K2PbBr6 (I4/m)

This crystal was modelled from K2GeCl6 (I4/m; itself a constructed crystal) by replacing Cl by Br, then replacing Ge by Pb.

How was it computed?
Structure relaxed by HSE06 in the program VASP. Relaxed separately: r2SCAN (VASP).

Computing times, on virtual CPUs of a shared Intel Xeon server
Method | k-points | One run
HSE06 (VASP) | 2×2×2 | 9.5 min on 1 CPU
r2SCAN (VASP) | 5×5×5 | 4.5 min on 2 CPUs
LAK (VASP) | 5×5×5 | 4.4 min on 2 CPUs
HSEsol (VASP) | 2×2×2 | 2.8 min on 4 CPUs
One run is the wall time to compute the 9-atom cell from scratch, at fixed geometry with those k-points, plus any analysis of its bands, orbitals and charges, which differs between methods. Semilocal runs correct the energies, forces and stresses of HSE06 (VASP) and HSEsol (VASP) for a coarse k-mesh, and a single run's time leaves them out.

A machine-learned potential finds that this structure, once disturbed, distorts and gains at least 12 meV per atom. Spin-orbit coupling is left out of the properties listed below, though the crystal holds Pb. The formation energy's elemental references include the Br2 molecule. Optical values are for the mean permittivity over polarisations, from direct transitions, broadened by 0.1 eV or more, and lack excitons, local fields and phonons. They have a k-mesh of their own (8×8×8), which can leave them a few per cent off. For HSE06 they come from its own bands, often on a coarser mesh. The onset of absorption is not the band gap. In tests on known crystals, it was typically 23% too low in PBEsol and 8% too low in r2SCAN, but 9% too high with the hybrid HSE06. The HSE06 k-mesh is coarse, which can put its gap about 0.05 eV off.

Where are the atoms?
The crystal is tetragonal (I4/m). Its primitive cell in JSON:
{"lattice_angstrom": [[-3.7738, 3.7738, 5.6296], [3.7738, -3.7738, 5.6296], [3.7738, 3.7738, -5.6296]], "species": ["Br", "Br", "Br", "Br", "Br", "Br", "K", "K", "Pb"], "fractional": [[0.2406, 0.2406, 0.0], [0.7594, 0.7594, 0.0], [0.3033, 0.1889, 0.4922], [0.6967, 0.8111, 0.5078], [0.1889, 0.6967, 0.8855], [0.8111, 0.3033, 0.1145], [0.75, 0.25, 0.5], [0.25, 0.75, 0.5], [0.0, 0.0, 0.0]]}

What does the calculation predict?
Property | Method and value
Band gap (eV) | HSE06 gives 1.80, r2SCAN gives 0.97
Formation energy (eV/atom) | HSE06 gives −1.191, r2SCAN gives −1.345
Volume per atom (Å³) | HSE06 gives 35.63, r2SCAN gives 34.12
Onset of strong absorption (10 per μm), in eV | HSE06 gives 2.49, r2SCAN gives 1.57

In HSE06 the valence edge is mainly Br p; the conduction edge is mainly Br p and Pb s. LDA in the program GPAW disagrees on the volume per atom, giving 29.97 Å³. Local-orbital PBEsol+D3 in the program SIESTA disagrees on the volume per atom, giving 31.45 Å³.

What is known of its stability?
At 0 K, PBEsol in the program VASP finds no imaginary vibration at the zone centre.